Relaxed crystal structures

CaFePH (P4/nmm), relaxed in r2SCAN:
{"group": "P4/nmm", "origin": 2, "cell": {"a": 3.814, "c": 8.082}, "sites": [["Ca", "2c", 0.25, 0.25, 0.3449], ["Fe", "2a", 0.75, 0.25, 0], ["P", "2c", 0.25, 0.25, 0.8414], ["H", "2b", 0.75, 0.25, 0.5]]}
